Relaxed structures from a DFT study of these cases:
- Mo(CO)6 adsorbed on a full inhibitor layer of iodoethane (bound by EtI + H* → C2H5* + HI; 4.5 per nm²) on amorphous Al2O3 with 7.2 OH per nm²
- the reaction Mo(CO)6 → Mo(CO)5* + CO at a full inhibitor layer of iodoethane (bound by EtI + H* → C2H5* + HI; 4.5 per nm²) on amorphous Al2O3 with 7.2 OH per nm²
- Mo(CO)6 adsorbed on a full inhibitor layer of iodoethane (bound by EtI + H* → C2H5* + HI; 4.5 per nm²), less one molecule per cell, on amorphous Al2O3 with 7.2 OH per nm²
- the reaction Mo(CO)6 → Mo(CO)5* + CO at a full inhibitor layer of iodoethane (bound by EtI + H* → C2H5* + HI; 4.5 per nm²), less one molecule per cell, on amorphous Al2O3 with 7.2 OH per nm²

They can include metastable forms and reference structures, such as a clean host or a free molecule. Learned potentials proposed many of the starting structures, and made any amorphous part.

A slab (Al36C16H34MoO67), relaxed in r2SCAN+rVV10 with the first 52 atoms held:
154
Lattice="10.3634 0 0 -0.0736 10.699 0 0 0 32.5" pbc="T T F"
H 0.559 4.656 6
H 9.607 0.713 6.199
H 5.632 10.403 6.731
O 0.467 5.129 6.829
O 9.748 10.666 6.761
H 9.216 6.821 7.071
O 5.081 10.394 7.52
H 5.85 3.325 7.611
H 1.074 0.032 7.696
O 8.667 6.339 7.703
O 9.895 2.857 7.856
O 7.309 9.059 7.923
O 7.394 1.112 8.008
O 5.21 2.731 8.013
O 2.407 3.369 8.13
Al 9.449 4.684 8.081
Al 1.776 5.05 8.104
O 2.843 6.349 8.106
Al 8.641 10.293 8.097
O 1.708 0.529 8.281
Al 1.059 2.227 8.485
Al 5.694 1.061 8.626
O 7.882 4.029 8.639
O 9.609 8.793 8.656
Al 8.473 2.212 8.85
Al 5.698 9.097 8.78
Al 8.071 7.672 8.858
O 3.776 9.044 9.201
Al 3.864 3.176 9.336
O 0.419 4.942 9.326
O 9.387 0.712 9.424
Al 3.141 7.388 9.432
O 4.031 1.361 9.509
O 6.329 7.542 9.528
Al 2.936 10.63 9.5
O 5.972 10.427 9.972
Al 6.879 4.149 10.114
O 0.801 2.328 10.245
O 5.134 4.168 10.174
Al 10.305 8.272 10.16
O 1.593 7.613 10.329
O 9.011 7.104 10.36
O 7.605 2.534 10.503
O 2.728 4.054 10.619
Al 0.226 0.58 10.739
O 4.096 6.629 10.674
Al 0.954 4.024 10.781
O 1.936 10.629 10.955
O 7.274 5.504 11.122
Al 5.875 6.843 11.183
O 9.971 9.604 11.252
Al 4.009 4.947 11.604
Al 5.888 10.11 11.641
Al 8.892 5.935 11.699
O 10.063 4.549 11.96
Al 8.005 1.811 12.088
Al 1.986 7.27 12.082
O 9.738 1.33 12.207
O 6.381 8.447 12.208
O 4.387 10.531 12.491
O 6.885 0.54 12.584
O 2.479 5.655 12.568
O 5.228 5.971 12.621
O 0.267 7.42 12.66
Al 2.552 10.394 12.69
O 4.504 3.563 12.755
Al 10.092 9.121 12.898
O 2.724 8.534 13.068
O 7.604 3.117 13.162
O 2.293 1.426 13.308
O 8.618 5.935 13.505
O 0.871 10.224 13.546
Al 0.384 1.206 13.707
Al 3.486 2.578 13.807
Al 5.995 3.326 13.77
Al 9.7 4.375 13.814
Al 7.074 8.512 13.904
Al 5.355 0.231 14.035
O 8.827 8.6 13.978
Al 2.276 5.365 14.309
Al 5.12 6.148 14.325
O 0.309 2.914 14.363
O 5.056 1.907 14.484
O 0.561 5.529 14.544
Al 9.947 7.05 14.465
H 1.284 3.257 14.644
O 2.608 3.734 14.762
O 6.49 7.133 14.799
O 6.626 9.999 14.813
O 9.379 0.923 14.912
O 6.029 4.707 14.897
O 3.484 6.585 14.889
Al 2.836 8.349 14.94
O 3.884 9.995 14.885
Al 7.62 5.602 15.052
O 0.966 8.047 15.204
O 8.645 4.122 15.304
Al 8.092 0 15.708
Al 9.165 2.514 15.835
O 8.845 6.677 15.916
H 3.873 10.079 15.859
H 0.724 8.588 15.967
H 1.862 1.399 16.222
O 7.604 1.632 16.383
O 3.02 8.694 16.682
H 5.027 1.081 17.027
H 1.352 3.749 17.041
O 8.47 9.616 16.957
O 4.256 4.417 17.244
H 9.985 5.52 17.201
C 9.283 6.36 17.24
C 1.947 1.694 17.274
O 10.043 2.556 17.314
H 2.989 1.968 17.452
H 6.552 2.953 17.539
C 6.916 1.923 17.608
C 1.017 2.856 17.592
H 9.797 7.235 17.647
H 7.585 5.115 17.712
H 1.945 7.237 17.69
C 5.765 0.968 17.824
C 2.845 7.87 17.797
H -0.016 9.393 17.786
H 1.709 0.82 17.882
H 3.696 7.176 17.891
H 6.04 10.631 17.852
H 9.726 0.299 17.974
C 9.399 9.93 17.974
C 8.081 6.017 18.093
H 7.372 6.848 18.097
H 7.64 1.871 18.428
C 4.189 4.424 18.383
H 1.102 3.097 18.661
H 5.27 1.18 18.774
H 1.874 9.38 18.994
H 8.384 5.799 19.119
C 2.737 8.714 19.054
H 3.632 9.33 19.167
C 8.872 9.534 19.339
H 8.642 8.468 19.378
H 7.956 10.084 19.566
H 2.627 8.098 19.948
O 1.112 5.711 20.074
H 9.608 9.759 20.114
C 2.165 5.292 20.21
Mo 4.052 4.496 20.427
C 4.946 6.349 20.393
O 5.49 7.352 20.385
C 3.245 2.606 20.493
O 2.824 1.546 20.552
C 5.921 3.671 20.616
O 6.961 3.21 20.723
C 3.887 4.631 22.472
O 3.787 4.72 23.605

A slab (Al36C16H34MoO67), relaxed in r2SCAN+rVV10 with the first 52 atoms held:
154
Lattice="10.3634 0 0 -0.0736 10.699 0 0 0 32.5" pbc="T T F"
H 0.559 4.656 6
H 9.607 0.713 6.199
H 5.632 10.403 6.731
O 0.467 5.129 6.829
O 9.748 10.666 6.761
H 9.216 6.821 7.071
O 5.081 10.394 7.52
H 5.85 3.325 7.611
H 1.074 0.032 7.696
O 8.667 6.339 7.703
O 9.895 2.857 7.856
O 7.309 9.059 7.923
O 7.394 1.112 8.008
O 5.21 2.731 8.013
O 2.407 3.369 8.13
Al 9.449 4.684 8.081
Al 1.776 5.05 8.104
O 2.843 6.349 8.106
Al 8.641 10.293 8.097
O 1.708 0.529 8.281
Al 1.059 2.227 8.485
Al 5.694 1.061 8.626
O 7.882 4.029 8.639
O 9.609 8.793 8.656
Al 8.473 2.212 8.85
Al 5.698 9.097 8.78
Al 8.071 7.672 8.858
O 3.776 9.044 9.201
Al 3.864 3.176 9.336
O 0.419 4.942 9.326
O 9.387 0.712 9.424
Al 3.141 7.388 9.432
O 4.031 1.361 9.509
O 6.329 7.542 9.528
Al 2.936 10.63 9.5
O 5.972 10.427 9.972
Al 6.879 4.149 10.114
O 0.801 2.328 10.245
O 5.134 4.168 10.174
Al 10.305 8.272 10.16
O 1.593 7.613 10.329
O 9.011 7.104 10.36
O 7.605 2.534 10.503
O 2.728 4.054 10.619
Al 0.226 0.58 10.739
O 4.096 6.629 10.674
Al 0.954 4.024 10.781
O 1.936 10.629 10.955
O 7.274 5.504 11.122
Al 5.875 6.843 11.183
O 9.971 9.604 11.252
Al 4.009 4.947 11.604
Al 5.891 10.11 11.642
Al 8.892 5.936 11.699
O 10.059 4.55 11.956
Al 8.008 1.812 12.087
Al 1.985 7.267 12.082
O 9.739 1.324 12.212
O 6.385 8.447 12.209
O 4.389 10.526 12.492
O 6.886 0.544 12.582
O 2.479 5.652 12.568
O 5.229 5.972 12.62
O 0.264 7.419 12.658
Al 2.554 10.39 12.689
O 4.508 3.564 12.752
Al 10.092 9.12 12.898
O 2.726 8.53 13.07
O 7.61 3.121 13.161
O 2.298 1.422 13.306
O 8.614 5.934 13.506
O 0.875 10.219 13.545
Al 0.394 1.202 13.709
Al 3.487 2.579 13.8
Al 5.999 3.326 13.77
Al 9.691 4.371 13.81
Al 7.076 8.51 13.906
Al 5.356 0.229 14.035
O 8.829 8.603 13.982
O 0.306 2.914 14.344
Al 2.272 5.359 14.309
Al 5.12 6.146 14.324
O 5.057 1.907 14.478
O 0.558 5.526 14.538
Al 9.948 7.046 14.464
H 1.27 3.257 14.639
O 2.608 3.729 14.761
O 6.489 7.133 14.802
O 6.633 10.004 14.809
O 9.406 0.921 14.939
O 6.029 4.706 14.899
O 3.483 6.577 14.889
Al 2.84 8.343 14.941
O 3.888 9.989 14.89
Al 7.621 5.599 15.058
O 0.967 8.044 15.205
O 8.646 4.117 15.311
Al 8.097 0.005 15.71
Al 9.201 2.521 15.851
O 8.846 6.678 15.915
H 3.878 10.081 15.862
H 0.717 8.583 15.966
H 2.197 1.86 16.281
O 7.618 1.637 16.387
O 3.033 8.671 16.683
H 1.204 0.469 16.786
H 4.959 1.312 16.954
O 8.452 9.618 16.967
C 1.774 1.333 17.14
O 4.225 4.181 17.233
H 10.004 5.554 17.215
C 9.279 6.375 17.245
O 10.104 2.685 17.291
C 6.916 1.921 17.604
H 6.647 2.981 17.586
H 5.927 0 17.683
H 2.601 0.953 17.745
C 5.677 1.064 17.738
H 7.625 5.072 17.707
H 1.866 7.271 17.669
H 9.759 7.268 17.655
C 2.799 7.849 17.789
H 3.607 7.104 17.887
C 0.892 2.27 17.953
H 9.47 0.355 18.137
C 8.077 5.999 18.082
H 7.336 6.801 18.059
H 10.189 9.486 18.069
C 9.2 9.974 18.109
H 1.485 3.155 18.236
H 7.6 1.764 18.444
C 4.173 4.261 18.369
H 5.201 1.241 18.705
H 0.615 1.774 18.895
H 1.911 9.415 18.978
H 8.366 5.81 19.118
C 2.724 8.69 19.051
H 3.657 9.242 19.189
H 8.324 8.48 19.4
C 8.495 9.557 19.384
H 7.524 10.052 19.467
H 2.554 8.075 19.938
O 1.105 5.618 20.017
C 2.161 5.21 20.167
C 4.943 6.285 20.32
O 5.49 7.287 20.289
H 9.094 9.825 20.258
Mo 4.052 4.432 20.413
C 3.258 2.543 20.539
O 2.85 1.479 20.621
C 5.923 3.617 20.622
O 6.963 3.159 20.74
C 3.885 4.632 22.45
O 3.782 4.753 23.58

A slab (Al36C10H34O61), relaxed in r2SCAN+rVV10 with the first 52 atoms held:
141
Lattice="10.3634 0 0 -0.0736 10.699 0 0 0 27.5" pbc="T T F"
H 0.559 4.656 6
H 9.607 0.713 6.199
H 5.632 10.403 6.731
O 0.467 5.129 6.829
O 9.748 10.666 6.761
H 9.216 6.821 7.071
O 5.081 10.394 7.52
H 5.85 3.325 7.611
H 1.074 0.032 7.696
O 8.667 6.339 7.703
O 9.895 2.857 7.856
O 7.309 9.059 7.923
O 7.394 1.112 8.008
O 5.21 2.731 8.013
O 2.407 3.369 8.13
Al 9.449 4.684 8.081
Al 1.776 5.05 8.104
O 2.843 6.349 8.106
Al 8.641 10.293 8.097
O 1.708 0.529 8.281
Al 1.059 2.227 8.485
Al 5.694 1.061 8.626
O 7.882 4.029 8.639
O 9.609 8.793 8.656
Al 8.473 2.212 8.85
Al 5.698 9.097 8.78
Al 8.071 7.672 8.858
O 3.776 9.044 9.201
Al 3.864 3.176 9.336
O 0.419 4.942 9.326
O 9.387 0.712 9.424
Al 3.141 7.388 9.432
O 4.031 1.361 9.509
O 6.329 7.542 9.528
Al 2.936 10.63 9.5
O 5.972 10.427 9.972
Al 6.879 4.149 10.114
O 0.801 2.328 10.245
O 5.134 4.168 10.174
Al 10.305 8.272 10.16
O 1.593 7.613 10.329
O 9.011 7.104 10.36
O 7.605 2.534 10.503
O 2.728 4.054 10.619
Al 0.226 0.58 10.739
O 4.096 6.629 10.674
Al 0.954 4.024 10.781
O 1.936 10.629 10.955
O 7.274 5.504 11.122
Al 5.875 6.843 11.183
O 9.971 9.604 11.252
Al 4.009 4.947 11.604
Al 5.886 10.111 11.642
Al 8.892 5.936 11.697
O 10.061 4.553 11.955
Al 8.005 1.813 12.091
Al 1.989 7.265 12.083
O 9.738 1.328 12.208
O 6.379 8.45 12.213
O 4.388 10.534 12.496
O 6.884 0.54 12.59
O 2.481 5.649 12.573
O 5.234 5.966 12.618
O 0.269 7.42 12.655
Al 2.554 10.395 12.689
O 4.496 3.566 12.765
Al 10.097 9.121 12.896
O 2.729 8.534 13.064
O 7.6 3.121 13.163
O 2.301 1.425 13.322
O 8.617 5.937 13.502
O 0.875 10.225 13.541
Al 0.394 1.209 13.706
Al 3.484 2.582 13.831
Al 5.992 3.33 13.771
Al 9.702 4.385 13.809
Al 7.08 8.519 13.908
Al 5.367 0.233 14.037
O 8.832 8.6 13.971
O 0.308 2.924 14.334
Al 2.278 5.352 14.318
Al 5.122 6.149 14.321
O 5.064 1.908 14.49
O 0.563 5.534 14.54
Al 9.952 7.054 14.457
H 1.254 3.25 14.674
O 2.622 3.734 14.804
O 6.492 7.135 14.796
O 6.642 10.007 14.828
O 9.394 0.936 14.916
O 6.025 4.709 14.911
O 3.488 6.577 14.881
Al 2.845 8.341 14.934
O 3.912 9.973 14.896
Al 7.622 5.607 15.05
O 0.972 8.054 15.193
O 8.65 4.131 15.31
Al 8.107 0.02 15.713
Al 9.205 2.531 15.829
O 8.847 6.689 15.909
H 0.728 8.603 15.949
H 3.924 10.031 15.87
O 7.63 1.654 16.388
O 3.043 8.641 16.681
H 5.003 1.019 16.95
O 8.56 9.642 16.943
O 10.302 2.572 17.128
H 9.974 5.511 17.177
C 9.305 6.377 17.225
H 6.37 3.02 17.253
C 6.809 2.047 17.496
H 10.113 0.241 17.632
H 1.871 7.222 17.629
H 9.866 7.235 17.602
H 3.61 6.964 17.737
C 2.836 7.747 17.738
H 0.072 9.228 17.702
C 5.72 1.035 17.771
H 7.558 5.228 17.769
C 9.609 9.95 17.835
H 6.138 0.035 17.912
C 8.115 6.107 18.117
H 7.448 6.972 18.123
H 2.303 3.102 18.158
H 7.454 2.169 18.373
C 0.196 2.805 18.473
H 1.862 1.442 18.576
H 5.177 1.307 18.678
H -0.017 3.854 18.735
C 1.649 2.493 18.787
H 9.908 2.186 19.112
H 8.434 5.897 19.14
C 2.863 8.488 19.062
H 2.099 9.268 19.075
H 3.834 8.966 19.205
C 9.138 9.875 19.274
H 8.742 8.881 19.498
H 8.342 10.603 19.451
H 1.877 2.692 19.837
H 2.682 7.81 19.899
H 9.959 10.087 19.964

A slab (Al36C16H34MoO67), relaxed in r2SCAN+rVV10 with the first 52 atoms held:
154
Lattice="10.3634 0 0 -0.0736 10.699 0 0 0 32.5" pbc="T T F"
H 0.559 4.656 6
H 9.607 0.713 6.199
H 5.632 10.403 6.731
O 0.467 5.129 6.829
O 9.748 10.666 6.761
H 9.216 6.821 7.071
O 5.081 10.394 7.52
H 5.85 3.325 7.611
H 1.074 0.032 7.696
O 8.667 6.339 7.703
O 9.895 2.857 7.856
O 7.309 9.059 7.923
O 7.394 1.112 8.008
O 5.21 2.731 8.013
O 2.407 3.369 8.13
Al 9.449 4.684 8.081
Al 1.776 5.05 8.104
O 2.843 6.349 8.106
Al 8.641 10.293 8.097
O 1.708 0.529 8.281
Al 1.059 2.227 8.485
Al 5.694 1.061 8.626
O 7.882 4.029 8.639
O 9.609 8.793 8.656
Al 8.473 2.212 8.85
Al 5.698 9.097 8.78
Al 8.071 7.672 8.858
O 3.776 9.044 9.201
Al 3.864 3.176 9.336
O 0.419 4.942 9.326
O 9.387 0.712 9.424
Al 3.141 7.388 9.432
O 4.031 1.361 9.509
O 6.329 7.542 9.528
Al 2.936 10.63 9.5
O 5.972 10.427 9.972
Al 6.879 4.149 10.114
O 0.801 2.328 10.245
O 5.134 4.168 10.174
Al 10.305 8.272 10.16
O 1.593 7.613 10.329
O 9.011 7.104 10.36
O 7.605 2.534 10.503
O 2.728 4.054 10.619
Al 0.226 0.58 10.739
O 4.096 6.629 10.674
Al 0.954 4.024 10.781
O 1.936 10.629 10.955
O 7.274 5.504 11.122
Al 5.875 6.843 11.183
O 9.971 9.604 11.252
Al 4.009 4.947 11.604
Al 5.902 10.112 11.637
Al 8.897 5.927 11.694
O 10.057 4.555 11.945
Al 8.024 1.814 12.078
Al 1.991 7.267 12.089
O 9.75 1.33 12.22
O 6.401 8.437 12.178
O 4.418 10.531 12.499
O 6.908 0.541 12.577
O 2.483 5.645 12.594
O 5.225 5.97 12.61
O 0.261 7.408 12.657
Al 2.582 10.423 12.699
O 4.481 3.555 12.753
Al 10.138 9.12 12.901
O 7.611 3.15 13.107
O 2.699 8.564 13.064
O 2.37 1.428 13.404
O 8.628 5.921 13.509
O 0.872 10.266 13.555
Al 0.406 1.25 13.73
Al 6.007 3.351 13.705
Al 9.696 4.343 13.815
Al 3.543 2.598 13.902
Al 7.097 8.48 13.854
Al 5.439 0.227 14.037
O 8.853 8.657 14.003
O 0.461 2.99 14.153
Al 2.296 5.391 14.347
Al 5.115 6.184 14.307
O 5.143 1.915 14.48
Al 9.959 7.025 14.474
O 0.573 5.508 14.569
H 1.24 3.273 14.685
O 6.019 4.724 14.836
O 6.511 7.129 14.77
O 6.726 9.958 14.769
O 3.483 6.654 14.863
O 3.987 9.975 14.89
O 9.408 1.072 14.971
O 2.857 3.847 14.972
Al 7.615 5.57 15.044
Al 2.814 8.402 14.952
O 0.933 8.077 15.184
O 8.607 4.019 15.287
Al 8.266 10.469 15.596
H 0.53 8.675 15.843
O 8.831 6.623 15.895
H 3.93 10.071 15.862
Al 8.845 2.439 16.084
O 7.571 1.149 16.548
O 3.015 8.762 16.675
O 9.151 9.468 16.724
H 5.561 1.257 16.969
H 6.023 9.487 17.049
O 2.411 0.924 17.109
C 2.766 2.007 17.216
C 5.426 3.599 17.21
H 9.728 5.266 17.154
C 9.337 6.284 17.197
Mo 3.458 3.935 17.347
O 6.569 3.659 17.391
H 10.158 6.965 17.413
C 6.472 0.906 17.462
O 9.859 2.681 17.451
C 4.324 5.773 17.467
O 5.003 6.689 17.595
H 2.388 7.117 17.737
H 1.27 8.459 17.72
H 0.354 10.383 17.708
C 2.337 8.213 17.765
C 9.678 10.096 17.899
C 6.233 10.162 17.879
H 9.22 0.33 18.101
H 7.469 5.65 18.058
C 1.761 4.734 18.179
C 8.236 6.408 18.218
H 7.772 7.392 18.154
H 6.627 1.52 18.348
H 7.102 9.793 18.419
H 5.374 10.118 18.552
C 9.493 2.738 18.815
O 1.049 5.237 18.926
H 8.57 2.167 18.995
H 10.105 8.277 19.026
H 9.267 3.776 19.094
C 2.888 8.714 19.083
H 2.802 9.802 19.14
C 3.849 3.69 19.234
H 8.632 6.266 19.224
H 3.939 8.443 19.189
C 9.611 9.239 19.15
H 0.475 1.172 19.459
H 8.587 9.048 19.468
C 0.217 2.196 19.724
H 1.125 2.792 19.666
H 2.334 8.28 19.919
H 10.117 9.766 19.963
O 4.082 3.52 20.352
H 10.238 2.208 20.762
O 6.38 6.624 23.466
C 6.366 6.852 24.568

A slab (Al36C15H34MoO66), relaxed in r2SCAN+rVV10 with the first 52 atoms held:
152
Lattice="10.3634 0 0 -0.0736 10.699 0 0 0 32.5" pbc="T T F"
H 0.559 4.656 6
H 9.607 0.713 6.199
H 5.632 10.403 6.731
O 0.467 5.129 6.829
O 9.748 10.666 6.761
H 9.216 6.821 7.071
O 5.081 10.394 7.52
H 5.85 3.325 7.611
H 1.074 0.032 7.696
O 8.667 6.339 7.703
O 9.895 2.857 7.856
O 7.309 9.059 7.923
O 7.394 1.112 8.008
O 5.21 2.731 8.013
O 2.407 3.369 8.13
Al 9.449 4.684 8.081
Al 1.776 5.05 8.104
O 2.843 6.349 8.106
Al 8.641 10.293 8.097
O 1.708 0.529 8.281
Al 1.059 2.227 8.485
Al 5.694 1.061 8.626
O 7.882 4.029 8.639
O 9.609 8.793 8.656
Al 8.473 2.212 8.85
Al 5.698 9.097 8.78
Al 8.071 7.672 8.858
O 3.776 9.044 9.201
Al 3.864 3.176 9.336
O 0.419 4.942 9.326
O 9.387 0.712 9.424
Al 3.141 7.388 9.432
O 4.031 1.361 9.509
O 6.329 7.542 9.528
Al 2.936 10.63 9.5
O 5.972 10.427 9.972
Al 6.879 4.149 10.114
O 0.801 2.328 10.245
O 5.134 4.168 10.174
Al 10.305 8.272 10.16
O 1.593 7.613 10.329
O 9.011 7.104 10.36
O 7.605 2.534 10.503
O 2.728 4.054 10.619
Al 0.226 0.58 10.739
O 4.096 6.629 10.674
Al 0.954 4.024 10.781
O 1.936 10.629 10.955
O 7.274 5.504 11.122
Al 5.875 6.843 11.183
O 9.971 9.604 11.252
Al 4.009 4.947 11.604
Al 5.902 10.112 11.637
Al 8.896 5.926 11.693
O 10.059 4.556 11.946
Al 8.023 1.814 12.079
Al 1.991 7.268 12.089
O 9.75 1.331 12.22
O 6.401 8.437 12.178
O 4.418 10.531 12.5
O 6.91 0.538 12.577
O 2.483 5.646 12.595
O 5.226 5.969 12.609
O 0.262 7.41 12.659
Al 2.583 10.423 12.7
O 4.477 3.557 12.754
Al 10.138 9.121 12.901
O 7.604 3.148 13.105
O 2.701 8.564 13.065
O 2.37 1.429 13.404
O 8.632 5.924 13.509
O 0.873 10.267 13.554
Al 0.408 1.251 13.728
Al 6.003 3.352 13.705
Al 9.704 4.348 13.817
Al 3.541 2.598 13.904
Al 7.097 8.481 13.853
Al 5.437 0.227 14.037
O 8.852 8.662 14.004
O 0.464 2.991 14.155
Al 2.299 5.391 14.349
Al 5.117 6.185 14.306
O 5.141 1.916 14.481
Al 9.96 7.028 14.475
O 0.576 5.511 14.571
H 1.242 3.272 14.69
O 6.019 4.724 14.837
O 6.513 7.129 14.767
O 6.723 9.958 14.77
O 3.485 6.655 14.863
O 3.984 9.978 14.89
O 9.409 1.072 14.969
O 2.857 3.847 14.976
Al 7.617 5.57 15.041
Al 2.815 8.404 14.953
O 0.934 8.079 15.186
O 8.61 4.02 15.282
Al 8.267 10.469 15.594
H 0.532 8.677 15.845
O 8.831 6.623 15.893
H 3.925 10.076 15.862
Al 8.847 2.44 16.081
O 7.572 1.151 16.546
O 3.017 8.761 16.677
O 9.149 9.468 16.723
H 5.563 1.263 16.97
H 6.02 9.491 17.046
O 2.433 0.922 17.132
C 2.781 2.008 17.23
C 5.432 3.606 17.215
H 9.715 5.266 17.162
C 9.332 6.286 17.199
O 9.86 2.686 17.448
O 6.575 3.665 17.397
Mo 3.464 3.941 17.351
H 10.157 6.963 17.414
C 6.474 0.909 17.461
C 4.326 5.779 17.458
O 5.006 6.696 17.587
H 2.388 7.112 17.73
H 1.274 8.458 17.724
H 0.36 10.379 17.698
C 2.34 8.209 17.765
C 9.683 10.099 17.893
C 6.232 10.164 17.877
H 9.231 0.336 18.092
H 7.453 5.674 18.053
H 7.775 7.412 18.148
C 1.763 4.737 18.178
C 8.228 6.424 18.215
H 6.632 1.521 18.347
H 7.1 9.793 18.415
H 5.373 10.122 18.55
C 9.492 2.736 18.812
O 1.046 5.237 18.923
H 8.572 2.158 18.988
H 10.101 8.281 19.026
H 9.26 3.771 19.095
C 2.895 8.699 19.086
C 9.617 9.248 19.149
H 2.815 9.787 19.148
C 3.855 3.706 19.24
H 8.619 6.278 19.224
H 3.945 8.422 19.191
H 0.493 1.18 19.438
H 8.593 9.068 19.476
C 0.218 2.195 19.72
H 1.118 2.805 19.68
H 2.338 8.264 19.918
H 10.133 9.775 19.956
O 4.094 3.554 20.359
H 10.231 2.183 20.755

A slab (Al36C14H30MoO67), relaxed in r2SCAN+rVV10 with the first 52 atoms held:
148
Lattice="10.3634 0 0 -0.0736 10.699 0 0 0 30" pbc="T T F"
H 0.559 4.656 6
H 9.607 0.713 6.199
H 5.632 10.403 6.731
O 0.467 5.129 6.829
O 9.748 10.666 6.761
H 9.216 6.821 7.071
O 5.081 10.394 7.52
H 5.85 3.325 7.611
H 1.074 0.032 7.696
O 8.667 6.339 7.703
O 9.895 2.857 7.856
O 7.309 9.059 7.923
O 7.394 1.112 8.008
O 5.21 2.731 8.013
O 2.407 3.369 8.13
Al 9.449 4.684 8.081
Al 1.776 5.05 8.104
O 2.843 6.349 8.106
Al 8.641 10.293 8.097
O 1.708 0.529 8.281
Al 1.059 2.227 8.485
Al 5.694 1.061 8.626
O 7.882 4.029 8.639
O 9.609 8.793 8.656
Al 8.473 2.212 8.85
Al 5.698 9.097 8.78
Al 8.071 7.672 8.858
O 3.776 9.044 9.201
Al 3.864 3.176 9.336
O 0.419 4.942 9.326
O 9.387 0.712 9.424
Al 3.141 7.388 9.432
O 4.031 1.361 9.509
O 6.329 7.542 9.528
Al 2.936 10.63 9.5
O 5.972 10.427 9.972
Al 6.879 4.149 10.114
O 0.801 2.328 10.245
O 5.134 4.168 10.174
Al 10.305 8.272 10.16
O 1.593 7.613 10.329
O 9.011 7.104 10.36
O 7.605 2.534 10.503
O 2.728 4.054 10.619
Al 0.226 0.58 10.739
O 4.096 6.629 10.674
Al 0.954 4.024 10.781
O 1.936 10.629 10.955
O 7.274 5.504 11.122
Al 5.875 6.843 11.183
O 9.971 9.604 11.252
Al 4.009 4.947 11.604
Al 5.887 10.123 11.644
Al 8.893 5.934 11.705
O 10.057 4.545 11.962
Al 8.014 1.819 12.089
Al 1.983 7.265 12.079
O 9.743 1.331 12.209
O 6.372 8.447 12.197
O 4.381 10.526 12.498
O 6.892 0.555 12.567
O 2.465 5.644 12.554
O 5.234 5.967 12.62
O 0.258 7.412 12.656
Al 2.543 10.389 12.696
O 4.511 3.562 12.754
Al 10.084 9.116 12.895
O 2.721 8.528 13.066
O 7.627 3.13 13.176
O 2.292 1.419 13.316
O 8.613 5.921 13.524
O 0.86 10.217 13.55
Al 0.376 1.2 13.718
Al 3.486 2.576 13.804
Al 6.003 3.323 13.771
Al 9.677 4.353 13.82
Al 7.059 8.508 13.882
O 8.815 8.588 13.965
Al 5.314 0.222 14.051
Al 2.267 5.346 14.294
Al 5.124 6.138 14.324
O 0.306 2.908 14.361
O 5.059 1.908 14.482
O 0.552 5.521 14.545
Al 9.954 7.045 14.46
H 1.266 3.242 14.649
O 2.62 3.729 14.769
O 6.495 7.13 14.803
O 6.597 9.996 14.778
O 9.355 0.929 14.913
O 6.03 4.701 14.913
O 3.481 6.556 14.852
Al 2.845 8.322 14.939
O 3.835 10.01 14.9
Al 7.624 5.596 15.078
O 0.969 8.046 15.214
O 8.653 4.117 15.351
Al 8.003 10.677 15.69
Al 9.166 2.493 15.887
O 8.835 6.717 15.947
H 0.694 8.685 15.888
H 3.843 10.073 15.875
O 7.628 1.574 16.455
O 3.176 8.545 16.665
H 8.241 8.589 16.666
H 1.052 4.089 16.833
H 2.375 1.953 16.891
O 8.463 9.506 16.855
H 4.957 1.173 16.958
H 10.132 5.632 17.144
C 9.381 6.415 17.249
O 0.865 10.301 17.229
O 10.145 2.516 17.301
H 2.873 6.63 17.387
H 6.579 2.884 17.635
C 0.882 3.335 17.615
H 9.871 7.323 17.615
C 6.88 1.831 17.657
C 2.86 7.681 17.719
H 5.873 10.581 17.701
C 5.665 0.937 17.754
C 2.162 2.538 17.789
H 7.793 5.078 17.832
H 3.005 3.211 17.964
H 1.837 7.876 18.079
C 8.276 5.995 18.188
H 7.524 6.781 18.29
C 0.502 10.253 18.31
H 7.549 1.685 18.51
H 0.67 3.885 18.543
H 4.855 7.633 18.529
H 2.086 1.849 18.633
H 5.162 1.094 18.71
C 3.84 7.865 18.862
H 8.683 5.776 19.177
H 3.833 8.902 19.204
H 3.592 7.216 19.705
O 7.299 9.382 19.714
C 8.391 9.671 19.878
C 9.907 1.463 20.305
Mo -0.016 10.164 20.305
O 9.594 2.558 20.375
O 0.634 7.044 20.449
C 0.425 8.167 20.381
C 1.919 10.651 20.771
O 3.07 0.234 21.03
C 9.895 10.1 22.301
O 9.658 10.068 23.418
